Relaxed structures: I41md NbAs(001) on P4/mmm BaNb7O9(001)

8 cells of NbAs(001) on 5 of BaNb7O9(001), with [110] along [120]; the film is strained by −4.1% and −4.1% in the plane and +4.5% along its normal. The learned potential PET-MAD placed the film on the substrate, for up to three pairs of terminations. DFT then relaxed up to 6 Å on each side of the interface, with the rest of the substrate held and the rest of the film rigid, and the same atoms of each slab alone.

The interface (32 As, 5 Ba, 67 Nb and 45 O atoms), relaxed in r2SCAN+rVV10:
149
Lattice="4.1912 8.3824 0 -8.3824 4.1912 0 0 0 35.84" pbc="T T F"
O -2.102 2.096 6.592
O -6.293 6.287 6.592
O -2.102 6.287 6.592
O 2.09 6.287 6.592
O -2.102 10.478 6.592
Ba 0.002 0.002 6.697
Ba -4.19 4.193 6.697
Ba 0.002 4.193 6.697
Ba -4.19 8.384 6.697
Ba 0.002 8.384 6.697
O -4.192 2.099 8.527
O 0 2.099 8.527
O -6.289 4.191 8.527
O -2.098 4.191 8.527
O 2.094 4.191 8.527
O -4.192 6.29 8.527
O 0 6.29 8.527
O -2.098 8.383 8.527
O 2.094 8.383 8.527
O -4.192 10.481 8.527
Nb -2.095 2.097 8.639
Nb -6.286 6.288 8.639
Nb -2.095 6.288 8.639
Nb 2.096 6.288 8.639
Nb -2.095 10.48 8.639
Nb -0.001 2.093 10.634
Nb -6.285 4.189 10.634
Nb -2.094 4.189 10.634
Nb -4.192 6.285 10.634
Nb 0 6.285 10.634
Nb -6.285 8.381 10.634
Nb -2.094 8.381 10.634
Nb 2.098 8.381 10.634
Nb -4.192 10.476 10.634
Nb -0.001 10.476 10.634
O -4.191 4.19 10.719
O 0.001 4.19 10.719
O -4.191 8.381 10.719
O 0.001 8.381 10.719
O -4.191 12.572 10.719
O -0.002 2.093 12.734
O -2.095 8.383 12.728
Nb -2.104 2.094 12.788
O -6.287 4.193 12.778
O -2.096 4.189 12.78
O 2.089 4.196 12.767
Nb -6.284 6.288 12.797
O -4.192 6.285 12.775
Nb -2.097 6.273 12.793
O 0.005 6.291 12.763
Nb 2.098 6.291 12.806
O 2.102 8.38 12.774
O -4.191 10.47 12.763
Nb -2.09 10.486 12.791
O 0.002 10.475 12.784
O -0.005 4.208 14.832
O -4.207 8.376 14.809
Nb -2.098 8.39 14.838
O 0.014 8.391 14.823
O -4.19 12.561 14.826
Nb -0.002 2.098 14.858
Nb -6.299 4.188 14.91
O -4.194 4.189 14.858
Nb -2.094 4.193 14.938
Nb 2.079 4.204 14.872
Nb -4.186 6.287 14.91
Nb 0.025 6.308 14.864
Nb 2.112 8.361 14.901
Nb -4.211 10.46 14.874
Nb 0.003 10.469 14.945
O 0.009 2.112 16.836
Nb -2.049 6.335 16.842
O -2.128 8.389 16.82
Nb -6.279 6.315 16.866
Nb -2.148 10.488 16.909
Nb -2.084 2.068 16.951
O -6.36 4.229 17.02
O -2.072 4.189 17.015
O 1.909 4.17 17.013
O -4.145 6.31 17.017
O 0.001 6.495 16.97
O 2.322 8.374 17.005
O -4.204 10.24 16.977
O -0.056 10.386 17.034
Nb 2.083 6.257 17.204
Nb 1.077 3.978 19.038
Nb -4.116 9.319 19.024
Nb -0.007 7.11 19.082
Nb 3.088 8.245 19.055
Nb -6.279 4.947 19.166
Nb -3.229 6.086 19.219
Nb -0.932 10.264 19.24
Nb -2.045 3.011 19.371
As 2.127 6.093 20.108
As 0.06 1.882 20.191
As -1.007 5.137 20.198
As -5.273 7.207 20.161
As -2.091 8.185 20.163
As 1.101 9.178 20.234
As -3.15 11.281 20.196
As -4.199 4.003 20.255
Nb -1.539 1.376 22.191
Nb -5.755 3.454 22.206
Nb -2.592 4.519 22.209
Nb 0.57 5.574 22.165
Nb -6.784 6.604 22.185
Nb -3.647 7.641 22.173
Nb -0.524 8.705 22.192
Nb -4.717 10.8 22.17
As -3.649 2.413 23.261
As -0.487 3.476 23.255
As -7.842 4.506 23.26
As -4.693 5.563 23.261
As -1.536 6.609 23.259
As 1.591 7.659 23.258
As -5.737 8.703 23.254
As -2.629 9.744 23.256
Nb 0.021 1.893 25.262
Nb -4.171 3.989 25.262
Nb -1.027 5.037 25.262
Nb 2.116 6.084 25.262
Nb -5.218 7.132 25.262
Nb -2.075 8.18 25.262
Nb 1.068 9.228 25.262
Nb -3.123 11.323 25.262
As -2.075 2.94 26.322
As 1.069 3.988 26.322
As -6.266 5.035 26.322
As -3.123 6.083 26.322
As 0.021 7.131 26.322
As 3.164 8.179 26.322
As -4.17 9.227 26.322
As -1.027 10.274 26.322
Nb -3.643 2.417 28.318
Nb -0.499 3.465 28.318
Nb -7.834 4.513 28.318
Nb -4.691 5.56 28.318
Nb -1.547 6.608 28.318
Nb 1.596 7.656 28.318
Nb -5.738 8.704 28.318
Nb -2.595 9.752 28.318
As -1.551 1.368 29.368
As -5.742 3.463 29.368
As -2.599 4.511 29.368
As 0.545 5.559 29.368
As -6.79 6.607 29.368
As -3.647 7.655 29.368
As -0.503 8.702 29.368
As -4.694 10.798 29.368

The strained slab of I41md NbAs(001) alone (32 As and 32 Nb atoms), relaxed in r2SCAN+rVV10:
64
Lattice="4.1912 8.3824 0 -8.3824 4.1912 0 0 0 24" pbc="T T F"
Nb -2.05 2.283 6.891
Nb 1.095 3.332 6.891
Nb -6.239 4.372 6.892
Nb -3.094 5.421 6.892
Nb 0.047 6.468 6.891
Nb 3.192 7.516 6.892
Nb -4.146 8.57 6.892
Nb -1.001 9.618 6.892
As 0.047 1.233 7.861
As -4.144 3.329 7.869
As -1 4.375 7.869
As 2.143 5.424 7.869
As -5.192 6.471 7.861
As -2.048 7.52 7.861
As 1.095 8.566 7.861
As -3.096 10.662 7.869
Nb -2.572 3.852 9.849
Nb 0.571 4.9 9.849
Nb -6.763 5.948 9.844
Nb -3.62 6.996 9.844
Nb -0.477 8.043 9.844
Nb 2.667 9.091 9.844
Nb -4.668 10.139 9.849
Nb -1.524 11.187 9.849
As -0.476 2.804 10.923
As -4.668 4.901 10.923
As -1.525 5.949 10.923
As 1.619 6.997 10.923
As -5.715 8.043 10.923
As -2.572 9.09 10.923
As 0.572 10.138 10.923
As -3.62 12.236 10.923
Nb 0.048 1.234 12.919
Nb -4.143 3.329 12.919
Nb -1 4.377 12.919
Nb 2.144 5.425 12.919
Nb -5.191 6.473 12.919
Nb -2.047 7.52 12.919
Nb 1.096 8.568 12.919
Nb -3.095 10.664 12.919
As -2.047 2.28 13.979
As 1.096 3.328 13.979
As -6.239 4.376 13.979
As -3.095 5.424 13.979
As 0.048 6.471 13.979
As 3.192 7.519 13.979
As -4.143 8.567 13.979
As -0.999 9.615 13.979
Nb -0.472 2.805 15.975
Nb -4.663 4.901 15.975
Nb -1.52 5.949 15.975
Nb 1.624 6.996 15.975
Nb -5.711 8.044 15.975
Nb -2.567 9.092 15.975
Nb 0.576 10.14 15.975
Nb -3.615 12.235 15.975
As -2.571 3.852 17.025
As 0.572 4.899 17.025
As -6.763 5.947 17.025
As -3.619 6.995 17.025
As -0.476 8.043 17.025
As 2.668 9.091 17.025
As -4.667 10.138 17.025
As -1.523 11.186 17.025

The interface (32 As, 5 Ba, 67 Nb and 45 O atoms), relaxed in r2SCAN+rVV10:
149
Lattice="4.1912 8.3824 0 -8.3824 4.1912 0 0 0 38.4" pbc="T T F"
O -0.006 2.095 7.685
O -6.298 4.196 7.683
O -2.107 4.196 7.683
O 2.085 4.196 7.683
O -4.197 6.286 7.685
O -0.006 6.286 7.685
O -2.107 8.387 7.683
O 2.085 8.387 7.683
O -4.197 10.477 7.685
O -0.006 10.477 7.685
Nb -2.097 2.106 7.814
Nb -6.288 6.297 7.814
Nb -2.097 6.297 7.814
Nb 2.094 6.297 7.814
Nb -2.097 10.488 7.814
Nb -4.197 2.099 9.714
Nb -0.006 2.099 9.714
Nb -6.289 4.183 9.714
Nb -2.098 4.183 9.714
Nb -4.197 6.29 9.714
Nb -0.006 6.29 9.714
Nb -6.289 8.374 9.714
Nb -2.098 8.374 9.714
Nb 2.093 8.374 9.714
Nb -4.197 10.481 9.714
O -0.004 0.003 9.88
O -4.195 4.194 9.88
O -0.004 4.194 9.88
O -4.195 8.386 9.88
O -0.004 8.386 9.88
Nb -2.098 2.099 11.937
O -0.005 2.096 11.903
O -6.297 4.196 11.903
O -2.106 4.196 11.903
O 2.086 4.196 11.903
Nb -6.289 6.29 11.937
O -4.196 6.287 11.903
Nb -2.098 6.29 11.937
O -0.005 6.287 11.903
Nb 2.093 6.29 11.937
O -2.106 8.387 11.903
O 2.086 8.387 11.903
O -4.196 10.478 11.903
Nb -2.098 10.481 11.937
O -0.004 10.478 11.903
O -0.003 0.003 13.98
Nb 0.01 2.103 14.007
Nb -6.291 4.197 14.02
O -4.199 4.193 13.97
Nb -2.103 4.203 14.007
O -0.005 4.197 13.97
Nb 2.092 4.19 14.027
Nb -4.202 6.288 14.029
Nb -0.008 6.288 14.021
O -4.197 8.382 13.971
Nb -2.102 8.375 14.013
O -0.006 8.381 13.971
Nb 2.093 8.371 14
Nb -4.202 10.478 14.012
Nb -0.013 10.477 14.004
Nb -2.122 2.118 15.974
Nb -6.298 6.307 15.959
Nb -2.115 6.276 15.958
Nb 2.123 6.308 16.005
Nb -2.089 10.432 16.009
O -0.003 2.135 16.089
O -6.287 4.198 16.114
O -2.125 4.208 16.11
O -0.009 6.271 16.123
O -2.106 8.344 16.111
O 2.091 8.402 16.067
O -4.176 10.461 16.1
O -0.01 10.471 16.091
O 2.093 4.195 16.156
O -4.204 6.286 16.158
Ba -0.023 0.086 17.739
Ba 0.073 8.358 17.825
Ba -4.25 4.054 17.874
Ba -0.108 4.203 17.902
Ba -4.16 8.451 17.968
O 2.353 6.646 18.238
O -2.236 2.174 18.251
O -1.946 10.174 18.302
O -1.968 5.95 19.041
O -7.065 5.991 19.075
Nb -2.451 2.206 20.241
Nb 2.353 7.082 20.171
Nb -1.732 9.78 20.301
Nb 0.794 3.152 20.629
Nb -6.634 4.552 20.561
Nb -3.408 5.483 20.557
Nb -0.552 6.382 20.618
Nb -4.691 8.626 20.863
As 0.495 8.607 21.34
As -0.565 1.047 21.444
As -4.553 3.283 21.394
As -1.437 4.153 21.547
As -3.673 10.87 21.481
As -2.525 7.643 21.59
As 1.522 5.332 21.704
As -5.523 6.415 21.699
Nb -3.087 3.839 23.506
Nb -7.291 5.906 23.515
Nb -0.94 8.022 23.529
Nb 2.128 9.026 23.479
Nb -2.022 11.209 23.483
Nb 0.026 4.838 23.61
Nb -4.08 7.014 23.621
Nb -5.154 10.102 23.558
As -1.024 2.723 24.601
As -5.168 4.874 24.617
As -2.025 5.922 24.63
As 1.121 6.967 24.617
As -6.234 7.998 24.634
As -3.016 9.121 24.615
As 0.064 10.129 24.582
As -4.135 12.213 24.609
Nb -0.453 1.208 26.617
Nb -4.644 3.304 26.617
Nb -1.501 4.352 26.617
Nb 1.642 5.399 26.617
Nb -5.692 6.447 26.617
Nb -2.549 7.495 26.617
Nb 0.595 8.543 26.617
Nb -3.597 10.638 26.617
As -2.549 2.255 27.677
As 0.595 3.303 27.677
As -6.74 4.351 27.677
As -3.597 5.399 27.677
As -0.453 6.446 27.677
As 2.69 7.494 27.677
As -4.644 8.542 27.677
As -1.501 9.59 27.677
Nb -0.973 2.78 29.674
Nb -5.165 4.875 29.674
Nb -2.021 5.923 29.674
Nb 1.122 6.971 29.674
Nb -6.212 8.019 29.674
Nb -3.069 9.067 29.674
Nb 0.074 10.114 29.674
Nb -4.117 12.21 29.674
As -3.073 3.826 30.723
As 0.071 4.874 30.723
As -7.264 5.922 30.723
As -4.121 6.97 30.723
As -0.977 8.018 30.723
As 2.166 9.065 30.723
As -5.168 10.113 30.723
As -2.025 11.161 30.723
